Relaxed structures from a DFT study of Ta(CO) adsorbed on Al-terminated Al3Ta(110)

They can include metastable forms and reference structures, such as a clean host or a free molecule. Learned potentials proposed many of the starting structures, and made any amorphous part.

A slab (Al66COTa19), relaxed in rev-vdW-DF2 with the first 48 atoms held:
87
Lattice="10.8783 0 0 -2.7196 12.8247 0 0 0 25" pbc="T T F"
Al 1.36 2.138 6
Al 4.079 2.138 6
Al 6.799 2.138 6
Al 9.518 2.138 6
Al -1.36 6.412 6
Al 1.36 6.412 6
Al 4.079 6.412 6
Al 6.799 6.412 6
Al -1.36 10.687 6
Al 1.36 10.687 6
Al 4.079 10.687 6
Al 6.799 10.687 6
Al 0 0 7.36
Ta 2.72 0 7.36
Al 5.439 0 7.36
Ta 8.159 0 7.36
Ta 0 4.275 7.36
Al 2.72 4.275 7.36
Ta 5.439 4.275 7.36
Al 8.159 4.275 7.36
Al 0 8.55 7.36
Ta 2.72 8.55 7.36
Al 5.439 8.55 7.36
Ta 8.159 8.55 7.36
Al 1.36 2.138 8.72
Al 4.079 2.138 8.72
Al 6.799 2.138 8.72
Al 9.518 2.138 8.72
Al -1.36 6.412 8.72
Al 1.36 6.412 8.72
Al 4.079 6.412 8.72
Al 6.799 6.412 8.72
Al -1.36 10.687 8.72
Al 1.36 10.687 8.72
Al 4.079 10.687 8.72
Al 6.799 10.687 8.72
Ta 0 0 10.079
Al 2.72 0 10.079
Ta 5.439 0 10.079
Al 8.159 0 10.079
Al 0 4.275 10.079
Ta 2.72 4.275 10.079
Al 5.439 4.275 10.079
Ta 8.159 4.275 10.079
Ta 0 8.55 10.079
Al 2.72 8.55 10.079
Ta 5.439 8.55 10.079
Al 8.159 8.55 10.079
Al 1.354 2.145 11.409
Al 4.068 2.135 11.413
Al 6.785 2.142 11.41
Al 9.511 2.137 11.409
Al -1.357 6.406 11.431
Al 1.361 6.408 11.412
Al 4.081 6.425 11.41
Al -1.362 10.69 11.445
Al 1.364 10.686 11.409
Al 6.797 10.691 11.434
Al 6.794 6.408 11.464
Al 4.089 10.666 11.464
Ta 8.173 8.552 12.68
Ta 2.701 0.006 12.79
Ta -0.022 4.272 12.791
Ta 5.401 4.281 12.784
Ta 2.702 8.546 12.774
Ta 5.409 12.819 12.785
Al 0.002 0.028 12.935
Al -0.016 8.548 12.95
Al 2.687 4.272 12.99
Al 8.138 4.289 12.977
Al 2.689 12.811 13.032
Al 5.457 8.572 13.118
Al 4.056 2.141 14.049
Al 6.766 2.139 14.05
Al 1.281 10.665 14.047
Al 1.327 2.14 14.056
Al 9.476 2.128 14.053
Al 1.3 6.418 14.053
Al 4.008 6.417 14.057
Al 9.441 6.45 14.119
Al -1.43 10.639 14.151
Al 3.948 10.686 14.237
Al 6.756 10.983 14.221
Al 6.714 6.235 14.297
Ta 7.409 8.677 15.205
C 5.731 9.552 15.695
O 4.58 10.066 15.909

A slab (Al66COTa19), relaxed in rev-vdW-DF2 with the first 48 atoms held:
87
Lattice="10.8783 0 0 -2.7196 12.8247 0 0 0 25" pbc="T T F"
Al 1.36 2.138 6
Al 4.079 2.138 6
Al 6.799 2.138 6
Al 9.518 2.138 6
Al -1.36 6.412 6
Al 1.36 6.412 6
Al 4.079 6.412 6
Al 6.799 6.412 6
Al -1.36 10.687 6
Al 1.36 10.687 6
Al 4.079 10.687 6
Al 6.799 10.687 6
Al 0 0 7.36
Ta 2.72 0 7.36
Al 5.439 0 7.36
Ta 8.159 0 7.36
Ta 0 4.275 7.36
Al 2.72 4.275 7.36
Ta 5.439 4.275 7.36
Al 8.159 4.275 7.36
Al 0 8.55 7.36
Ta 2.72 8.55 7.36
Al 5.439 8.55 7.36
Ta 8.159 8.55 7.36
Al 1.36 2.138 8.72
Al 4.079 2.138 8.72
Al 6.799 2.138 8.72
Al 9.518 2.138 8.72
Al -1.36 6.412 8.72
Al 1.36 6.412 8.72
Al 4.079 6.412 8.72
Al 6.799 6.412 8.72
Al -1.36 10.687 8.72
Al 1.36 10.687 8.72
Al 4.079 10.687 8.72
Al 6.799 10.687 8.72
Ta 0 0 10.079
Al 2.72 0 10.079
Ta 5.439 0 10.079
Al 8.159 0 10.079
Al 0 4.275 10.079
Ta 2.72 4.275 10.079
Al 5.439 4.275 10.079
Ta 8.159 4.275 10.079
Ta 0 8.55 10.079
Al 2.72 8.55 10.079
Ta 5.439 8.55 10.079
Al 8.159 8.55 10.079
Al 1.357 2.131 11.406
Al 4.076 2.13 11.449
Al 9.516 2.137 11.409
Al 1.358 6.419 11.408
Al 4.077 6.422 11.45
Al 9.516 6.412 11.408
Al -1.358 10.688 11.416
Al 1.36 10.694 11.415
Al 4.079 10.685 11.413
Al 6.8 10.683 11.412
Al 6.802 2.135 11.458
Al 6.801 6.414 11.456
Ta 5.422 4.275 12.654
Ta 2.716 0.021 12.801
Ta -0.005 4.275 12.789
Ta 2.715 8.542 12.805
Ta 8.169 8.545 12.784
Ta 5.448 12.817 12.788
Al 5.444 0.01 12.981
Al 2.719 4.28 12.967
Al 8.127 4.271 13.048
Al 5.445 8.537 12.978
Al -0.002 8.564 12.998
Al 8.16 12.814 12.995
Al 1.347 2.132 14.049
Al 9.525 2.126 14.059
Al -1.352 6.421 14.056
Al 1.349 6.423 14.052
Al -1.353 10.692 14.055
Al 1.36 10.69 14.061
Al 4.083 10.682 14.059
Al 6.809 10.684 14.055
Al 6.817 2.041 14.247
Al 4.105 2.116 14.235
Al 4.104 6.437 14.242
Al 6.814 6.501 14.238
Ta 5.485 4.273 15.21
C 3.7 4.269 16.261
O 2.723 4.267 16.906

A slab (Al66COTa19), relaxed in rev-vdW-DF2 with the first 48 atoms held:
87
Lattice="10.8783 0 0 -2.7196 12.8247 0 0 0 25" pbc="T T F"
Al 1.36 2.138 6
Al 4.079 2.138 6
Al 6.799 2.138 6
Al 9.518 2.138 6
Al -1.36 6.412 6
Al 1.36 6.412 6
Al 4.079 6.412 6
Al 6.799 6.412 6
Al -1.36 10.687 6
Al 1.36 10.687 6
Al 4.079 10.687 6
Al 6.799 10.687 6
Al 0 0 7.36
Ta 2.72 0 7.36
Al 5.439 0 7.36
Ta 8.159 0 7.36
Ta 0 4.275 7.36
Al 2.72 4.275 7.36
Ta 5.439 4.275 7.36
Al 8.159 4.275 7.36
Al 0 8.55 7.36
Ta 2.72 8.55 7.36
Al 5.439 8.55 7.36
Ta 8.159 8.55 7.36
Al 1.36 2.138 8.72
Al 4.079 2.138 8.72
Al 6.799 2.138 8.72
Al 9.518 2.138 8.72
Al -1.36 6.412 8.72
Al 1.36 6.412 8.72
Al 4.079 6.412 8.72
Al 6.799 6.412 8.72
Al -1.36 10.687 8.72
Al 1.36 10.687 8.72
Al 4.079 10.687 8.72
Al 6.799 10.687 8.72
Ta 0 0 10.079
Al 2.72 0 10.079
Ta 5.439 0 10.079
Al 8.159 0 10.079
Al 0 4.275 10.079
Ta 2.72 4.275 10.079
Al 5.439 4.275 10.079
Ta 8.159 4.275 10.079
Ta 0 8.55 10.079
Al 2.72 8.55 10.079
Ta 5.439 8.55 10.079
Al 8.159 8.55 10.079
Al 1.365 2.134 11.437
Al 4.081 2.136 11.41
Al 6.797 2.137 11.408
Al 9.513 2.135 11.436
Al 4.081 6.415 11.413
Al 6.797 6.415 11.415
Al -1.361 10.688 11.417
Al 1.361 10.683 11.413
Al 4.079 10.687 11.414
Al 6.799 10.691 11.417
Al 1.364 6.421 11.451
Al 9.515 6.422 11.451
Ta -0.001 4.256 12.643
Ta 2.723 0.003 12.797
Ta 8.155 0.011 12.795
Ta 5.438 4.273 12.787
Ta 2.724 8.548 12.785
Ta 8.156 8.554 12.789
Al 0 0.009 13.009
Al 2.707 4.285 13.035
Al 8.17 4.289 13.03
Al 0 8.535 12.992
Al 5.44 8.557 13.005
Al 2.721 12.819 12.996
Al 4.1 2.132 14.056
Al 6.778 2.136 14.054
Al 4.083 6.413 14.067
Al 6.798 6.415 14.068
Al -1.362 10.687 14.06
Al 1.364 10.688 14.053
Al 4.079 10.691 14.051
Al 6.799 10.691 14.06
Al 1.392 2.084 14.184
Al 9.489 2.092 14.175
Al -1.371 6.459 14.211
Al 1.374 6.46 14.209
Ta 0.006 4.168 15.219
C -0.012 2.524 16.478
O -0.022 1.664 17.284
